Relaxed surfaces of Zr10Al6O (P-31m)

Miller indices refer to the conventional cell with roughly a = 8.3 Å, c = 5.6 Å. A slab's termination, or an adsorbate's site, needn't be the most stable one. Unless it was free, the lattice is the bulk crystal's, which may come from another functional.

A (11-22) slab (60 Al, 10 O and 100 Zr atoms), relaxed in r2SCAN with the first 46 atoms held:
170
Lattice="14.3081 0 0 0 19.9338 0 0 0 25.6557" pbc="T T F"
Zr 5.488 2.847 11.152
Zr 8.82 2.847 11.152
Al 7.154 7.727 11.223
Zr 5.488 12.813 11.152
Zr 8.82 12.813 11.152
Al 7.154 17.694 11.223
Al 0 1.331 12.122
Al 0 11.298 12.122
Zr 1.666 6.211 12.192
Zr 12.642 6.211 12.192
Zr 1.666 16.178 12.192
Zr 12.642 16.178 12.192
Al 4.302 0.66 12.575
Al 10.006 0.66 12.575
Al 4.302 10.626 12.575
Al 10.006 10.626 12.575
Zr 7.154 0.454 12.767
Zr 2.385 2.817 12.828
O 7.154 2.817 12.828
Zr 11.923 2.817 12.828
Zr 4.769 7.8 12.828
Zr 9.539 7.8 12.828
Zr 7.154 10.421 12.767
Zr 2.385 12.784 12.828
O 7.154 12.784 12.828
Zr 11.923 12.784 12.828
Zr 4.769 17.767 12.828
Zr 9.539 17.767 12.828
Zr 7.154 5.18 12.889
Zr 7.154 15.146 12.889
Al 4.302 4.974 13.081
Al 10.006 4.974 13.081
Al 4.302 14.941 13.081
Al 10.006 14.941 13.081
Al 0 4.303 13.534
Zr 1.666 9.39 13.463
Zr 12.642 9.39 13.463
Al 0 14.27 13.534
Zr 1.666 19.357 13.463
Zr 12.642 19.357 13.463
Al 7.154 7.874 14.433
Al 7.154 17.841 14.433
Zr 5.488 2.787 14.503
Zr 8.82 2.787 14.503
Zr 5.488 12.754 14.503
Zr 8.82 12.754 14.503
Al 0 8.071 7.538
Al 0 18.038 7.538
Zr 1.712 3.203 7.896
Zr 12.597 3.203 7.896
Zr 1.712 13.17 7.896
Zr 12.597 13.17 7.896
Zr 4.664 4.632 8.025
Zr 9.644 4.632 8.025
Zr 2.332 9.61 8.028
Zr 11.976 9.61 8.028
Zr 4.664 14.598 8.025
Zr 9.644 14.598 8.025
Zr 2.332 19.577 8.028
Zr 11.976 19.577 8.028
Al 4.216 7.537 8.146
Al 10.092 7.537 8.146
Al 4.216 17.504 8.146
Al 10.092 17.504 8.146
Zr 7.154 7.503 8.369
Zr 7.154 17.47 8.369
Al 4.247 1.908 8.489
Zr 7.154 1.882 8.524
Al 10.061 1.908 8.489
Zr 7.154 11.849 8.524
Al 4.247 11.875 8.489
Al 10.061 11.875 8.489
Al 0 1.083 8.732
O 7.154 9.684 8.659
Al 0 11.05 8.732
O 7.154 19.651 8.659
Zr 1.659 6.2 8.938
Zr 12.649 6.2 8.938
Zr 1.659 16.167 8.938
Zr 12.649 16.167 8.938
Al 7.154 4.647 9.539
Al 7.154 14.614 9.539
Zr 5.406 9.628 9.955
Zr 8.902 9.628 9.955
Zr 5.406 19.595 9.955
Zr 8.902 19.595 9.955
Al 2.916 4.043 10.288
Al 11.392 4.043 10.288
Al 2.916 14.01 10.288
Al 11.392 14.01 10.288
Zr 2.297 1.181 10.448
Zr 12.011 1.181 10.448
Zr 2.297 11.148 10.448
Zr 12.011 11.148 10.448
Zr 0 3.852 10.485
Zr 4.865 6.144 10.514
Zr 9.443 6.144 10.514
Zr 0 8.565 10.468
Zr 0 13.819 10.485
Zr 4.865 16.111 10.514
Zr 9.443 16.111 10.514
Zr 0 18.532 10.468
O 0 6.195 10.558
Al 2.86 8.307 10.639
Al 11.448 8.307 10.639
O 0 16.162 10.558
Al 2.86 18.274 10.639
Al 11.448 18.274 10.639
Al 2.86 7.294 15.017
Al 11.448 7.294 15.017
Al 2.86 17.261 15.017
Al 11.448 17.261 15.017
O 0 9.406 15.098
Zr 4.865 9.457 15.142
Zr 9.443 9.457 15.142
O 0 19.373 15.098
Zr 4.865 19.424 15.142
Zr 9.443 19.424 15.142
Zr 0 1.782 15.17
Zr 2.297 4.453 15.208
Zr 12.011 4.453 15.208
Zr 0 7.036 15.188
Zr 0 11.749 15.17
Zr 2.297 14.42 15.208
Zr 12.011 14.42 15.208
Zr 0 17.003 15.188
Al 2.916 1.591 15.368
Al 11.392 1.591 15.368
Al 2.916 11.558 15.368
Al 11.392 11.558 15.368
Zr 5.406 5.973 15.701
Zr 8.902 5.973 15.701
Zr 5.406 15.94 15.701
Zr 8.902 15.94 15.701
Al 7.154 0.986 16.116
Al 7.154 10.953 16.116
Zr 1.659 9.401 16.718
Zr 12.649 9.401 16.718
Zr 1.659 19.368 16.718
Zr 12.649 19.368 16.718
Al 0 4.551 16.924
Al 0 14.518 16.924
O 7.154 5.917 16.997
O 7.154 15.884 16.997
Zr 7.154 3.752 17.131
Zr 7.154 13.719 17.131
Al 4.247 3.726 17.167
Al 10.061 3.726 17.167
Al 4.247 13.693 17.167
Al 10.061 13.693 17.167
Zr 7.154 8.097 17.287
Zr 7.154 18.064 17.287
Al 4.216 8.064 17.51
Al 10.092 8.064 17.51
Al 4.216 18.031 17.51
Al 10.092 18.031 17.51
Zr 4.664 1.002 17.63
Zr 9.644 1.002 17.63
Zr 2.332 5.991 17.628
Zr 11.976 5.991 17.628
Zr 4.664 10.969 17.63
Zr 9.644 10.969 17.63
Zr 2.332 15.958 17.628
Zr 11.976 15.958 17.628
Zr 1.712 2.431 17.76
Zr 12.597 2.431 17.76
Zr 1.712 12.398 17.76
Zr 12.597 12.398 17.76
Al 0 7.53 18.117
Al 0 17.497 18.117

A (10-12) slab (60 Al, 10 O and 100 Zr atoms), relaxed in r2SCAN with the first 60 atoms held:
170
Lattice="8.2608 0 0 0 30.713 0 0 0 27.7474" pbc="T T F"
Zr 4.13 4.247 11.83
Zr 0 11.925 11.83
Zr 4.13 19.603 11.83
Zr 0 27.282 11.83
Zr 5.092 7.637 11.982
Zr 7.299 15.331 12.022
Zr 5.092 22.993 11.982
Zr 7.299 30.687 12.022
Al 1.647 14.21 12.412
Al 1.647 29.566 12.412
Al 2.484 6.548 12.454
Al 2.484 21.904 12.454
O 0 2.025 12.696
O 0 17.382 12.696
Al 5.777 12.859 12.938
Al 5.777 28.215 12.938
Al 6.614 5.197 12.98
Al 6.614 20.554 12.98
Zr 0.962 4.076 13.369
Zr 3.168 11.77 13.41
Zr 0.962 19.433 13.369
Zr 3.168 27.127 13.41
Zr 0 7.481 13.562
Zr 4.13 15.16 13.562
Zr 0 22.838 13.562
Zr 4.13 30.516 13.562
Al 3.293 2.54 14.016
Zr 6.337 2.523 13.975
Al 0.837 10.201 13.974
Zr 6.055 10.218 14.015
Al 3.293 17.896 14.016
Zr 6.337 17.88 13.975
Al 0.837 25.558 13.974
Zr 6.055 25.574 14.015
Zr 4.13 5.26 14.428
Zr 0 12.938 14.428
Zr 4.13 20.616 14.428
Zr 0 28.294 14.428
Zr 0.962 0.971 14.58
Zr 3.168 8.665 14.62
Zr 0.962 16.327 14.58
Zr 3.168 24.021 14.62
Al 5.777 7.544 15.01
Al 5.777 22.9 15.01
Al 6.614 15.239 15.052
Al 6.614 30.595 15.052
O 4.13 10.716 15.294
O 4.13 26.072 15.294
Al 1.647 6.193 15.536
Al 1.647 21.55 15.536
Al 2.484 13.888 15.578
Al 2.484 29.244 15.578
Zr 7.299 5.104 16.008
Zr 5.092 12.767 15.967
Zr 7.299 20.461 16.008
Zr 5.092 28.123 15.967
Zr 4.13 0.816 16.16
Zr 0 8.494 16.16
Zr 4.13 16.172 16.16
Zr 0 23.85 16.16
Al 5.812 10.911 7.973
Al 5.812 26.267 7.973
Al 6.529 3.228 8.108
Al 6.529 18.585 8.108
O 0.008 0.175 8.173
Zr 0.259 5.233 8.206
O 0.008 15.531 8.173
Zr 0.259 20.589 8.206
Zr 3.959 12.981 8.298
Zr 3.959 28.337 8.298
Zr 0.842 2.06 8.54
Zr 3.276 9.734 8.452
Zr 0.842 17.416 8.54
Zr 3.276 25.09 8.452
Al 0.884 8.084 8.57
Al 0.884 23.44 8.57
Al 3.39 0.549 8.943
Zr 6.367 0.461 8.888
Zr 3.847 3.3 8.902
Zr 6.367 15.818 8.888
Al 3.39 15.905 8.943
Zr 3.847 18.656 8.902
Zr 6.095 8.248 9.006
Zr 6.095 23.604 9.006
Zr 0.177 10.719 9.094
Zr 0.177 26.075 9.094
Zr 0.987 14.286 9.488
Zr 0.987 29.643 9.488
Al 5.791 5.388 9.599
Zr 3.148 6.612 9.596
Al 5.791 20.745 9.599
Zr 3.148 21.969 9.596
Al 6.588 12.974 9.716
Al 6.588 28.33 9.716
O 4.12 8.661 10.194
O 4.12 24.017 10.194
Al 1.646 4.204 10.446
Al 2.475 11.818 10.398
Al 1.646 19.56 10.446
Al 2.475 27.175 10.398
Zr 8.194 6.491 10.817
Zr 8.194 21.848 10.817
Zr 7.313 3.074 10.903
Zr 5.073 10.722 10.879
Zr 4.216 14.036 10.9
Zr 7.313 18.43 10.903
Zr 5.073 26.079 10.879
Zr 4.216 29.393 10.9
Al 4.895 1.518 11.206
Al 4.895 16.874 11.206
Zr 2.134 9.174 11.395
Al 7.439 9.224 11.422
Zr 2.134 24.53 11.395
Al 7.439 24.581 11.422
Zr 1.935 1.543 11.464
Zr 1.935 16.899 11.464
Zr 2.198 11.218 16.54
Zr 2.198 26.574 16.54
Al 4.948 3.526 16.58
Zr 1.991 3.576 16.59
Zr 1.991 18.933 16.59
Al 4.948 18.882 16.58
Al 7.484 11.21 16.654
Al 7.484 26.566 16.654
Zr 7.312 2.027 17.132
Zr 5.089 9.669 17.1
Zr 8.172 14.012 17.148
Zr 7.312 17.384 17.132
Zr 5.089 25.026 17.1
Zr 8.172 29.368 17.148
Zr 4.214 6.273 17.178
Zr 4.214 21.63 17.178
Al 1.634 0.938 17.566
Al 2.482 8.557 17.563
Al 1.634 16.294 17.566
Al 2.482 23.914 17.563
O 0.013 4.094 17.793
O 0.013 19.451 17.793
Zr 0.993 6.139 18.381
Al 6.624 7.39 18.427
Zr 3.116 13.939 18.392
Al 5.785 15.094 18.364
Zr 0.993 21.495 18.381
Al 6.624 22.747 18.427
Zr 3.116 29.296 18.392
Al 5.785 30.451 18.364
Zr 3.935 2.024 18.905
Zr 3.935 17.381 18.905
Zr 6.303 4.521 18.981
Zr 0.241 9.628 18.991
Zr 6.156 12.218 18.994
Zr 6.303 19.877 18.981
Zr 0.241 24.984 18.991
Zr 6.156 27.574 18.994
Al 0.904 12.316 19.238
Al 0.904 27.672 19.238
Al 3.254 4.679 19.409
Zr 3.315 10.712 19.421
Al 3.254 20.036 19.409
Zr 3.315 26.069 19.421
Zr 0.863 3.022 19.539
Zr 0.863 18.379 19.539
Zr 0.21 15.196 19.729
Zr 0.21 30.552 19.729
Zr 3.917 7.543 19.776
Zr 3.917 22.899 19.776
Al 6.573 1.881 20.017
Al 5.834 9.575 19.96
Al 6.573 17.238 20.017
Al 5.834 24.931 19.96

A (20-21) slab (24 Al, 4 O and 40 Zr atoms), relaxed in r2SCAN:
68
Lattice="8.2608 0 0 4.1304 13.2505 0 0 0 26.7825" pbc="T T F"
Al 5.89 10.894 7.727
Zr 8.54 11.754 8.038
Al 4.702 4.144 8.22
Zr 1.092 0.483 8.315
Zr 4.442 8.203 8.294
Zr 1.767 3.735 8.434
Zr 9.047 6.82 8.537
Al 10.048 9.464 8.654
Zr 4.004 1.246 9.065
O 8.203 4.874 9.106
Al 10.73 13.239 9.168
Al 3.266 5.959 9.598
Zr 7.208 2.885 9.661
Zr 6.318 5.989 9.801
Zr 7.331 9.166 9.773
Zr 4.022 10.745 9.768
Al 6.683 12.119 10.178
Al 1.653 2.113 10.658
Zr 4.21 3.419 10.905
Al 4.941 8.324 11.099
Zr 9.287 11.417 11.107
Zr 9.258 5.033 11.198
Zr 10.195 8.215 11.178
Zr 4.217 13.029 11.41
Al 5.706 1.052 11.586
O 8.302 9.424 11.873
Al 6.604 4.491 12.161
Zr 4.061 5.796 12.37
Zr 7.293 7.403 12.592
Al 3.353 10.526 12.57
Zr 6.385 10.615 12.666
Zr 3.132 0.529 12.757
Zr 8.113 2.127 12.893
Al 2.488 3.427 13.174
Al 9.904 6.791 13.608
Zr 4.279 8.091 13.889
Zr 9.26 9.689 14.025
Zr 10.138 12.854 14.115
Zr 5.1 2.815 14.19
Al 4.909 12.943 14.211
Zr 8.331 4.423 14.411
Al 5.788 5.728 14.62
O 4.09 0.795 14.908
Al 6.686 9.166 15.196
Zr 4.045 10.44 15.371
Zr 2.197 2.003 15.604
Zr 3.134 5.185 15.584
Al 7.452 1.894 15.683
Zr 7.235 12.052 15.675
Zr 8.183 6.799 15.878
Al 10.74 8.104 16.124
Al 9.839 11.349 16.604
Zr 5.062 1.053 17.008
Zr 6.074 4.23 16.981
Zr 4.239 12.724 17.013
Zr 5.184 7.334 17.12
Al 9.127 4.259 17.184
Al 5.793 10.23 17.613
O 4.189 5.343 17.675
Zr 8.388 8.971 17.717
Al 2.344 0.753 18.127
Zr 3.345 3.397 18.244
Zr 2.364 6.483 18.348
Zr 7.951 2.014 18.488
Zr 3.039 9.736 18.466
Al 7.691 6.074 18.562
Zr 7.984 11.714 18.745
Al 10.633 12.575 19.055

A (21-30) slab (48 Al, 8 O and 80 Zr atoms, net moment 3.7 μB), relaxed in r2SCAN:
136
Lattice="11.1532 0 0 0 21.8561 0 0 0 25.8159" pbc="T T F"
O 5.753 0.086 7.983
Al 0.845 14.694 7.982
Al 6.436 14.693 7.977
Al 1.585 10.239 8.078
Al 7.161 10.238 8.064
Zr 6.713 1.844 8.275
Zr 1.205 1.899 8.343
Zr 8.265 16.878 8.34
Zr 2.687 16.889 8.364
Al 9.491 3.108 8.481
Al 3.908 3.152 8.547
Zr 5.598 17.339 8.633
Zr 1.653 7.55 8.749
Zr 7.23 7.549 8.733
Zr 0.019 17.328 8.654
Zr 6.734 20.396 8.91
Zr 4.294 9.266 8.996
Zr 9.865 9.27 9.021
Zr 1.184 20.324 8.969
Al 1.694 4.718 9.073
Al 7.27 4.723 9.057
Zr 2.73 12.708 9.088
Zr 8.32 12.699 9.072
Zr 4.065 0.404 9.361
Zr 0.016 12.297 9.41
Zr 5.594 12.298 9.404
Zr 9.564 0.436 9.477
Al 9.463 19.393 9.496
Zr 4.346 5.999 9.614
Zr 9.921 5.999 9.609
Al 3.88 19.338 9.605
Al 4.334 14.985 9.682
Al 9.9 14.981 9.696
O 5.573 7.827 10.242
O 11.142 7.827 10.268
Al 1.091 0.606 10.766
Al 1.646 18.075 10.801
Al 7.229 18.085 10.772
Al 6.74 0.62 10.857
Zr 5.571 3.229 10.936
Zr 11.116 3.288 10.947
Zr 1.261 9.689 10.94
Zr 6.84 9.69 10.929
Zr 1.437 15.253 11.001
Zr 7.014 15.261 10.989
Zr 8.345 2.957 11.141
Zr 2.716 2.912 11.165
Al 3.934 10.968 11.237
Al 9.523 10.977 11.271
Zr 1.344 6.315 11.549
Zr 6.926 6.3 11.529
Zr 9.828 17.042 11.649
Zr 4.247 17.033 11.656
Al 1.588 12.502 11.819
Al 7.185 12.517 11.792
Zr 4.026 8.163 12.024
Zr 9.611 8.169 12.047
Zr 5.571 20.086 11.982
Zr 11.135 20.053 12.031
Zr 2.727 20.492 11.972
Zr 8.374 20.465 11.957
Al 4.414 0.929 12.325
Al 4.092 5.285 12.346
Zr 4.274 13.782 12.253
Zr 9.845 13.785 12.277
Al 9.994 0.949 12.361
Al 9.67 5.313 12.372
O 5.58 15.604 12.896
O 11.143 15.611 12.913
Al 7.056 4.049 13.446
Al 6.728 8.41 13.447
Al 1.478 4.071 13.471
Al 1.164 8.434 13.492
Zr 6.881 17.432 13.536
Zr 1.293 17.43 13.56
Zr 1.545 1.196 13.792
Zr 7.114 1.192 13.777
Zr 2.842 10.735 13.845
Zr 5.591 11.161 13.777
Zr 8.355 10.752 13.857
Zr 0.008 11.135 13.86
Al 3.966 18.713 13.992
Al 9.543 18.7 14.024
Zr 1.327 14.18 14.16
Zr 6.891 14.173 14.166
Zr 4.225 3.045 14.27
Zr 9.801 3.057 14.285
Al 7.218 20.245 14.55
Al 1.636 20.245 14.579
Zr 2.851 6.436 14.651
Zr 8.386 6.405 14.673
Zr 4.133 15.965 14.811
Zr 9.705 15.957 14.819
Zr 0.006 6.132 14.883
Zr 5.608 6.077 14.879
Zr 4.31 21.529 14.874
Zr 9.888 21.528 14.883
Al 4.478 8.749 15.029
Al 9.993 8.743 14.97
Al 3.938 13.145 15.02
Al 9.488 13.138 15.047
O 5.58 1.531 15.55
O 11.151 1.534 15.574
Al 1.223 16.229 16.123
Al 6.818 16.234 16.108
Zr 1.222 3.362 16.206
Zr 6.802 3.359 16.212
Al 1.711 11.881 16.227
Zr 7.184 8.921 16.31
Al 7.261 11.822 16.321
Zr 5.554 18.925 16.381
Zr 11.131 18.917 16.41
Zr 1.501 8.962 16.455
Al 3.876 4.64 16.749
Zr 2.837 18.489 16.733
Zr 1.268 0.092 16.819
Zr 6.856 0.091 16.804
Al 9.457 4.635 16.757
Zr 4.393 10.865 16.841
Zr 8.398 18.502 16.752
Zr 9.993 10.82 16.917
Zr 3.916 1.807 17.068
Zr 9.481 1.809 17.081
Zr 5.558 13.88 17.179
Zr 11.128 13.863 17.178
Al 1.672 6.215 17.272
Al 7.246 6.255 17.33
Zr 2.887 14.363 17.44
Zr 4.38 7.479 17.47
Zr 10.02 7.517 17.544
Zr 8.446 14.367 17.472
Al 3.971 20.968 17.73
Al 9.562 20.972 17.747
O 10.975 9.276 17.844
Al 4.752 16.528 17.839
Al 10.296 16.517 17.838

A (2-1-11) slab (48 Al, 8 O and 80 Zr atoms, net moment 1 μB), relaxed in r2SCAN:
136
Lattice="13.8793 0 0 0 14.3081 0 0 0 28.2765" pbc="T T F"
Zr 5.022 1.829 7.641
Zr 5.04 12.5 7.656
Al 2.816 0 7.849
Al 9.771 7.137 7.929
Al 6.589 4.187 8.131
Al 6.592 10.126 8.12
Al 13.336 2.974 8.217
Al 13.324 11.321 8.225
Zr 13.751 -0.001 8.538
Zr 6.861 7.16 8.479
Zr 2.462 2.622 8.981
Zr 9.596 4.509 8.982
Zr 9.585 9.777 8.96
Zr 2.454 11.686 8.976
O 2.367 7.15 9.233
O 9.257 14.303 9.212
Zr 10.937 1.584 9.305
Zr 7.709 1.66 9.296
Zr 4.071 5.526 9.253
Zr 4.065 8.784 9.251
Zr 7.721 12.633 9.292
Zr 10.944 12.729 9.31
Zr 0.842 5.498 9.36
Zr 0.834 8.811 9.377
Zr 4.982 0.005 10.128
Zr 11.943 7.158 10.178
Al 5.137 2.927 10.256
Al 12.146 4.269 10.251
Al 12.12 10.052 10.263
Al 5.133 11.381 10.258
Al 9.043 7.152 10.448
Al 2.061 -0.001 10.469
Zr 7.227 9.335 10.749
Zr 0.292 2.206 10.819
Zr 7.232 4.973 10.752
Zr 0.294 12.097 10.816
Al 5.373 7.157 11.155
Al 12.319 14.304 11.174
Al 9.202 11.382 11.333
Al 9.171 2.91 11.351
Al 2.321 4.252 11.355
Al 2.331 10.062 11.364
Zr 9.337 -0.001 11.633
Zr 2.439 7.155 11.655
Zr 10.24 5.472 12.431
O 11.916 7.154 12.439
Zr 10.24 8.824 12.434
O 4.939 0.001 12.543
Zr 3.273 1.663 12.487
Zr 6.556 1.701 12.49
Zr 11.863 2.49 12.531
Zr 13.553 5.451 12.466
Zr 13.551 8.863 12.47
Zr 6.566 12.607 12.483
Zr 3.283 12.654 12.483
Zr 4.967 4.65 12.58
Zr 4.979 9.664 12.593
Zr 11.886 11.813 12.563
Zr 0.447 0.002 13.447
Zr 7.386 7.153 13.396
Al 7.68 4.329 13.518
Al 7.689 9.974 13.514
Al 0.676 2.821 13.588
Al 0.705 11.495 13.576
Al 11.335 0.002 13.906
Al 4.398 7.154 13.909
Zr 9.633 2.308 14.128
Zr 2.659 4.846 14.148
Zr 9.628 12.004 14.116
Zr 2.664 9.458 14.161
Al 7.893 0 14.367
Al 0.957 7.153 14.371
Al 11.616 4.333 14.689
Al 11.587 9.968 14.7
Al 4.612 2.825 14.759
Zr 11.845 7.152 14.83
Al 4.603 11.489 14.763
Zr 4.906 0.001 14.881
Zr 7.325 2.504 15.696
Zr 0.429 4.664 15.746
O 7.353 7.153 15.733
Zr 0.406 9.649 15.713
Zr 7.313 11.798 15.683
O 0.376 0 15.837
Zr 2.052 1.682 15.846
Zr 12.618 1.703 15.811
Zr 5.736 5.453 15.786
Zr 9.018 5.491 15.789
Zr 9.008 8.808 15.794
Zr 5.726 8.855 15.793
Zr 2.052 12.638 15.843
Zr 12.62 12.599 15.807
Zr 9.852 -0.001 16.622
Zr 2.955 7.155 16.644
Al 9.97 2.902 16.921
Al 3.121 4.244 16.925
Al 3.09 10.08 16.943
Al 9.96 11.4 16.913
Al 13.853 7.158 17.103
Al 6.919 14.305 17.122
Zr 5.06 2.181 17.524
Zr 12 4.948 17.457
Zr 11.998 9.365 17.46
Zr 5.065 12.127 17.527
Al 3.249 0.002 17.829
Al 10.231 7.155 17.807
Al 0.146 2.885 18.026
Al 7.155 4.228 18.02
Al 7.159 10.081 18.018
Al 0.172 11.41 18.014
Zr 7.31 7.149 18.149
Zr 0.349 14.304 18.099
Zr 11.45 1.656 18.917
Zr 11.458 12.651 18.9
O 9.925 0.005 19.043
Zr 8.221 1.628 19.024
Zr 4.583 5.494 18.98
Zr 1.355 5.57 18.971
Zr 1.348 8.733 18.966
Zr 4.571 8.829 18.984
Zr 8.227 12.678 19.026
O 3.035 7.159 19.064
Zr 2.695 2.645 19.295
Zr 9.83 4.532 19.296
Zr 9.838 9.776 19.301
Zr 2.707 11.685 19.316
Zr 12.42 7.155 19.739
Zr 5.431 14.302 19.798
Al 5.703 2.967 20.145
Al 12.835 4.18 20.059
Al 12.847 10.141 20.052
Al 5.7 11.336 20.156
Al 2.521 0.017 20.347
Al 9.475 7.154 20.428
Zr 7.269 5.325 20.636
Zr 7.252 8.962 20.62

A (21-31) slab (60 Al, 10 O and 100 Zr atoms), relaxed in r2SCAN with the first 60 atoms held:
170
Lattice="13.8793 0 0 -4.0458 19.519 0 0 0 26.8133" pbc="T T F"
Zr 2.458 0.51 11.203
Zr 0.435 10.269 11.203
Zr 9.44 3.865 11.313
Zr 7.418 13.624 11.313
Zr 9.616 7.392 11.609
Zr 7.593 17.152 11.609
Al 4.759 8.08 11.662
Al 2.736 17.839 11.662
O 4.917 4.515 12.014
O 2.894 14.275 12.014
Al 5.075 0.951 12.366
Zr 0.218 1.638 12.42
Al 3.052 10.71 12.366
Zr -1.805 11.398 12.42
Zr 0.393 5.166 12.715
Zr -1.63 14.925 12.715
Zr 7.375 8.521 12.825
Zr 5.352 18.28 12.825
Al 9.24 1.64 13.109
Zr 6.592 3.264 13.116
Al 11.216 5.546 13.125
Al 7.217 11.4 13.109
Zr 4.569 13.024 13.116
Al 9.193 15.306 13.125
Zr 3.241 3.323 13.18
Zr 1.218 13.083 13.18
Al 8.015 5.742 13.336
Zr -1.24 8.024 13.346
Zr 2.111 7.965 13.282
Al 5.992 15.501 13.336
Zr 0.088 17.724 13.282
Zr -3.263 17.784 13.346
Al 9.992 9.648 13.352
Al 7.969 19.407 13.352
Zr 11.856 2.767 13.636
Zr 9.834 12.527 13.636
Zr 4.959 6.123 13.746
Zr 2.936 15.882 13.746
Zr 5.134 9.65 14.042
Zr 3.112 19.409 14.042
Al 2.3 0.578 14.095
Al 0.277 10.337 14.095
O 0.435 6.773 14.447
O -1.587 16.532 14.447
Al 0.594 3.209 14.799
Al -1.429 12.968 14.799
Zr 9.616 3.896 14.853
Zr 7.593 13.655 14.853
Zr 9.791 7.423 15.148
Zr 7.768 17.183 15.148
Zr 4.917 1.019 15.258
Zr 2.894 10.779 15.258
Al 4.759 3.898 15.542
Zr 2.111 5.522 15.549
Al 2.736 13.658 15.542
Zr 0.088 15.281 15.549
Zr 12.639 5.581 15.613
Al 6.735 7.804 15.558
Zr 10.617 15.341 15.613
Al 4.712 17.563 15.558
Zr 7.338 7.065 7.557
Zr 5.315 16.824 7.557
Al 11.442 6.31 7.651
Al 9.419 16.069 7.651
Zr 2.716 4.141 8.043
Zr 0.693 13.901 8.043
Zr 9.164 0.669 8.077
Zr 7.141 10.428 8.077
Al 6.193 1.156 8.229
Al 4.17 10.916 8.229
Al 2.019 6.943 8.35
Al -0.004 16.703 8.35
Al 2.98 1.342 8.503
Al 5.307 5.188 8.459
Zr -0.51 8.483 8.477
Zr 9.95 8.718 8.457
Al 0.958 11.101 8.503
Al 3.285 14.948 8.459
Zr -2.533 18.243 8.477
Zr 7.927 18.477 8.457
Zr 10.96 3.416 8.579
Zr 8.937 13.175 8.579
Zr 4.847 7.989 8.669
Zr 2.824 17.748 8.669
Zr 7.672 3.527 8.755
Zr 5.649 13.287 8.755
Zr 0.036 5.008 8.879
Zr -1.986 14.767 8.879
Zr -0.002 1.702 8.953
Zr -2.025 11.462 8.953
Al 9.279 5.841 9.181
Al 7.256 15.6 9.181
O 9.326 2.238 9.687
O 7.303 11.997 9.687
Zr 2.695 9.193 9.932
Zr 0.672 18.952 9.932
Al 7.409 8.452 9.99
Al 5.386 18.212 9.99
Zr 4.856 2.941 10.276
Zr 2.833 12.7 10.276
Zr 11.91 6.273 10.464
Zr 9.887 16.032 10.464
Al 1.795 3.321 10.61
Al -0.228 13.08 10.61
Zr 11.039 0.993 10.732
Al 11.618 9.21 10.671
Zr 9.017 10.752 10.732
Al 9.595 18.97 10.671
Zr 7.655 1.047 10.793
Zr 3.296 5.745 10.826
Al 0.704 7.287 10.827
Zr 5.632 10.807 10.793
Zr 1.273 15.504 10.826
Al -1.319 17.047 10.827
Al 12.51 3.487 10.904
Zr 6.621 5.73 10.874
Al 10.487 13.246 10.904
Zr 4.598 15.489 10.874
Zr 10.215 0.544 15.746
Zr 13.604 0.482 15.666
Al 7.593 2.121 15.672
Zr 11.581 10.241 15.666
Zr 8.192 10.303 15.746
Al 5.57 11.88 15.672
Al 3.572 7.956 15.819
Al 1.549 17.715 15.819
Zr 7.351 5.018 16.028
Zr 5.329 14.777 16.028
Zr 0.514 8.345 16.166
Zr -1.509 18.105 16.166
Zr 2.662 2.113 16.495
Al 11.82 2.844 16.486
Zr 0.639 11.872 16.495
Al 9.797 12.603 16.486
O 9.924 9.051 16.782
O 7.901 18.811 16.782
Al 9.985 5.471 17.255
Al 7.962 15.23 17.255
Zr 5.342 6.246 17.573
Zr 5.312 9.625 17.555
Zr 3.319 16.005 17.573
Zr 3.289 19.384 17.555
Zr 11.602 7.756 17.721
Zr 9.579 17.515 17.721
Zr 0.51 3.276 17.779
Zr -1.513 13.035 17.779
Al 4.315 0.201 17.941
Zr 8.285 7.894 17.875
Al 2.292 9.96 17.941
Zr 6.262 17.654 17.875
Zr 5.923 2.78 18.044
Al 0.13 6.107 17.994
Zr 3.9 12.54 18.044
Al -1.893 15.867 17.994
Zr 9.203 2.572 18.055
Al 3.338 4.351 18.062
Zr 7.18 12.331 18.055
Al 1.316 14.111 18.062
Al 1.221 0.37 18.214
Al -0.802 10.129 18.214
Zr 12.144 0.84 18.382
Zr 2.712 7.175 18.388
Zr 10.121 10.599 18.382
Zr 0.689 16.935 18.388
O 7.533 1.557 18.692
O 5.51 11.316 18.692
Al 7.853 5.078 18.826
Al 5.831 14.837 18.826
Zr 11.945 4.316 18.891
Zr 9.922 14.076 18.891

A (10-10) slab (24 Al, 4 O and 40 Zr atoms), relaxed in r2SCAN:
68
Lattice="8.2608 0 0 0 11.1532 0 0 0 27.8585" pbc="T T F"
Al 2.51 1.368 7.52
Al 5.751 4.208 7.52
Al 2.51 6.945 7.52
Al 5.751 9.785 7.52
Zr 0 2.788 7.787
Zr 0 8.365 7.787
Zr 0 0 8.167
Zr 0 5.577 8.167
Zr 5.088 1.414 8.755
Zr 3.173 4.162 8.755
Zr 5.088 6.991 8.755
Zr 3.173 9.739 8.755
Al 7.433 1.638 10.338
Al 0.828 3.939 10.338
Al 7.433 7.214 10.338
Al 0.828 9.516 10.338
O 4.13 0 10.376
Zr 2.19 1.268 10.356
Zr 6.071 4.309 10.356
O 4.13 5.577 10.376
Zr 2.19 6.844 10.356
Zr 6.071 9.886 10.356
Zr 5.1 1.42 12.039
Zr 3.16 4.156 12.039
Zr 5.1 6.997 12.039
Zr 3.16 9.733 12.039
Zr 0 0 12.595
Zr 0 5.577 12.595
Zr 0 2.788 12.863
Zr 0 8.365 12.863
Al 2.474 1.299 13.222
Al 5.787 4.277 13.222
Al 2.474 6.876 13.222
Al 5.787 9.854 13.222
Al 6.604 1.299 14.636
Al 1.657 4.277 14.636
Al 6.604 6.876 14.636
Al 1.657 9.854 14.636
Zr 4.13 2.788 14.996
Zr 4.13 8.365 14.996
Zr 4.13 0 15.263
Zr 4.13 5.577 15.263
Zr 0.97 1.42 15.82
Zr 7.291 4.156 15.82
Zr 0.97 6.997 15.82
Zr 7.291 9.733 15.82
O 0 0 17.483
Zr 6.32 1.268 17.502
Al 3.303 1.638 17.521
Al 4.958 3.939 17.521
Zr 1.941 4.309 17.502
O 0 5.577 17.483
Zr 6.32 6.844 17.502
Al 3.303 7.214 17.521
Al 4.958 9.516 17.521
Zr 1.941 9.886 17.502
Zr 0.958 1.414 19.104
Zr 7.303 4.162 19.104
Zr 0.958 6.991 19.104
Zr 7.303 9.739 19.104
Zr 4.13 0 19.691
Zr 4.13 5.577 19.691
Zr 4.13 2.788 20.072
Zr 4.13 8.365 20.072
Al 6.641 1.368 20.338
Al 1.62 4.208 20.338
Al 6.641 6.945 20.338
Al 1.62 9.785 20.338
